Relaxed structures: I4/mmm In(001) on Fm-3m HfB12(100)

5 cells of In(001) on 2 of HfB12(100), with [2-10] along [001]; the film is strained by −0.4% and −0.4% in the plane and +1.3% along its normal. The learned potential PET-MAD placed the film on the substrate, for up to three pairs of terminations. DFT then relaxed up to 6 Å on each side of the interface, with the rest of the substrate held and the rest of the film rigid, and the same atoms of each slab alone.

The interface (B72Hf6In25), relaxed in r2SCAN+rVV10:
103
Lattice="5.2068 5.2068 0 -5.2068 5.2068 0 0 0 34.56" pbc="T T F"
B -0.274 1.515 6.53
B -1.516 5.48 6.534
B 3.691 5.48 6.534
B -0.274 6.722 6.53
B -0.061 3.142 6.802
B -3.145 5.266 6.801
B 2.062 5.266 6.801
B -0.061 8.348 6.802
Hf -2.518 2.523 7.066
Hf -2.518 7.729 7.066
B -4.203 4.203 7.676
B 1.004 4.203 7.676
B -0.883 4.284 7.774
B -4.282 6.094 7.769
B 0.925 6.094 7.769
B -0.883 9.491 7.774
B -0.818 0.821 8.026
B -0.818 6.028 8.026
B -3.47 3.471 9.044
B 1.737 3.471 9.044
B -1.682 3.482 9.081
B -3.48 6.89 9.08
B 1.727 6.89 9.08
B -1.682 8.689 9.081
B -1.686 1.689 9.186
B -1.686 6.895 9.186
B 0.858 2.616 10.337
B -2.616 4.35 10.338
B 2.59 4.35 10.338
B 0.858 7.823 10.337
Hf -0.002 0.003 10.377
B -0.817 2.641 10.368
Hf -0.002 5.21 10.377
B -2.641 6.024 10.368
B 2.566 6.024 10.368
B -0.817 7.848 10.368
B -1.719 1.719 11.609
B 1.719 1.719 11.609
B -3.487 3.487 11.609
B -1.719 3.487 11.609
B 1.719 3.487 11.609
B 3.487 3.487 11.609
B -1.719 6.926 11.609
B 1.719 6.926 11.609
B -0.902 0.903 12.803
B 0.859 0.865 12.783
B -4.306 4.306 12.808
B -0.866 4.348 12.783
B 0.901 4.306 12.809
B 4.342 4.348 12.782
B -0.903 6.109 12.804
B 0.859 6.072 12.784
Hf -2.61 2.61 13.814
Hf 2.598 2.611 13.814
B -1.769 5.237 14.05
B 3.441 5.238 14.049
B -0.03 6.975 14.05
B -0.031 1.766 14.051
B 0.028 3.438 14.05
B -3.44 5.176 14.051
B 1.77 5.177 14.051
B 0.029 8.647 14.052
B -1.025 4.178 15.218
B -4.179 6.23 15.219
B 1.028 6.231 15.217
B -1.025 9.387 15.219
B -4.539 4.54 15.472
B 0.669 4.538 15.47
B -0.671 5.877 15.466
B 4.537 5.875 15.468
B -1.985 3.221 16.305
B 3.22 3.224 16.307
B -3.222 7.19 16.306
B 1.982 7.194 16.305
B -3.622 3.624 16.55
B 1.584 3.619 16.549
B -1.585 6.795 16.548
B 3.62 6.791 16.547
In -0.016 2.631 17.957
In -2.606 5.215 17.961
In 2.596 5.201 17.961
In 0.015 7.787 17.957
In 5.194 5.208 19.647
In -0.007 5.215 19.692
In -0.894 2.597 21.034
In 2.645 4.303 21.038
In -2.673 6.094 21.039
In 0.887 7.831 21.04
In 1.029 3.123 23.538
In -2.095 4.164 23.538
In 5.194 5.206 23.538
In 2.07 6.247 23.538
In -1.054 7.288 23.538
In -1.056 2.073 25.894
In 3.109 4.156 25.894
In -0.015 5.198 25.894
In -3.139 6.239 25.894
In 1.027 8.322 25.894
In 1.027 3.117 28.268
In -2.097 4.159 28.268
In 5.192 5.2 28.268
In 2.068 6.241 28.268
In -1.056 7.283 28.268

The strained slab of I4/mmm In(001) alone (In25), relaxed in r2SCAN+rVV10:
25
Lattice="5.2068 5.2068 0 -5.2068 5.2068 0 0 0 23.04" pbc="T T F"
In 0.976 3.04 6.431
In -2.15 4.081 6.425
In 2.018 6.161 6.426
In -1.107 7.203 6.432
In -0.067 10.328 6.427
In -1.101 2.009 8.921
In 3.066 4.092 8.925
In -0.059 5.132 8.924
In -3.184 6.172 8.924
In 0.984 8.257 8.922
In 1.019 3.125 11.525
In -2.105 4.166 11.525
In 5.184 5.208 11.525
In 2.06 6.249 11.525
In -1.064 7.29 11.525
In -1.066 2.075 13.881
In 3.099 4.158 13.881
In -0.025 5.2 13.881
In -3.149 6.241 13.881
In 1.017 8.324 13.881
In 1.017 3.119 16.255
In -2.107 4.161 16.255
In 5.182 5.202 16.255
In 2.058 6.243 16.255
In -1.066 7.285 16.255

The interface (B72Hf6In25), relaxed in r2SCAN+rVV10:
103
Lattice="5.2068 5.2068 0 -5.2068 5.2068 0 0 0 34.56" pbc="T T F"
B -0.987 4.213 6.624
B -4.209 6.199 6.628
B 0.997 6.199 6.628
B -0.987 9.42 6.624
B -0.585 0.585 6.722
B -4.619 4.624 6.709
B 0.588 4.624 6.709
B -0.585 5.792 6.722
B -1.954 3.252 7.463
B -3.246 7.164 7.464
B 1.96 7.164 7.464
B -1.954 8.459 7.463
B -1.571 1.574 7.685
B -3.631 3.632 7.674
B 1.576 3.632 7.674
B -1.571 6.781 7.685
B -0.842 2.642 8.874
B 0.848 2.566 8.875
B -2.57 4.362 8.874
B 2.637 4.362 8.874
B -2.646 6.051 8.874
B 2.561 6.051 8.874
B -0.842 7.849 8.874
B 0.848 7.772 8.875
Hf 0.002 5.203 9.129
Hf 0.002 10.409 9.129
B -1.727 1.729 10.139
B 1.711 1.711 10.142
B -3.475 3.478 10.145
B -1.708 3.498 10.139
B 1.732 3.478 10.145
B 3.499 3.498 10.139
B -1.727 6.935 10.139
B 1.711 6.918 10.142
B -0.884 0.884 11.343
B 0.884 0.884 11.343
B -4.323 4.323 11.343
B -0.884 4.323 11.343
B 0.884 4.323 11.343
B 4.323 4.323 11.343
B -0.884 6.091 11.343
B 0.884 6.091 11.343
Hf 2.604 2.605 12.509
Hf 2.598 7.806 12.521
B 0.035 1.792 12.567
B 0.013 3.45 12.615
B -3.416 5.238 12.569
B -1.756 5.223 12.618
B 1.758 5.187 12.616
B 3.416 5.176 12.567
B -0.018 6.966 12.612
B -0.033 8.624 12.567
B -0.884 0.888 13.74
B 0.885 9.527 13.743
B 4.286 4.291 13.821
B -4.288 6.123 13.824
B 0.916 4.285 13.889
B -0.852 4.357 13.891
B -0.916 6.131 13.889
B 0.855 6.061 13.878
B -1.754 1.773 14.855
B 1.761 8.648 14.859
B -1.688 3.528 15.097
B 3.49 3.499 15.14
B -3.492 6.914 15.141
B 1.698 6.893 15.077
B 1.66 3.531 15.273
B -1.664 6.879 15.275
Hf 5.2 5.2 15.88
Hf 0.016 5.228 16.011
B -1.027 2.333 16.268
B 0.635 2.474 16.277
B -2.881 4.182 16.271
B 2.677 4.573 16.27
B -2.687 5.847 16.288
B 2.876 6.234 16.261
B -0.632 7.93 16.254
B 1.027 8.065 16.263
In 2.594 7.804 18.297
In 0.861 1.328 18.679
In 1.383 4.38 18.676
In -1.355 5.972 18.727
In -0.807 9.075 18.689
In -0.596 3.331 20.944
In 3.164 5.823 20.947
In 0.464 7.304 21.022
In -3.321 4.857 21.139
In 2.541 2.739 21.625
In 0.462 1.603 23.976
In 1.503 4.727 23.976
In -1.621 5.768 23.976
In 2.545 7.851 23.976
In -0.579 8.892 23.976
In 2.543 2.636 26.332
In -0.581 3.678 26.332
In -3.706 4.719 26.332
In 3.584 5.761 26.332
In 0.46 6.802 26.332
In 0.46 1.597 28.706
In 1.502 4.721 28.706
In -1.623 5.763 28.706
In 2.543 7.846 28.706
In -0.581 8.887 28.706
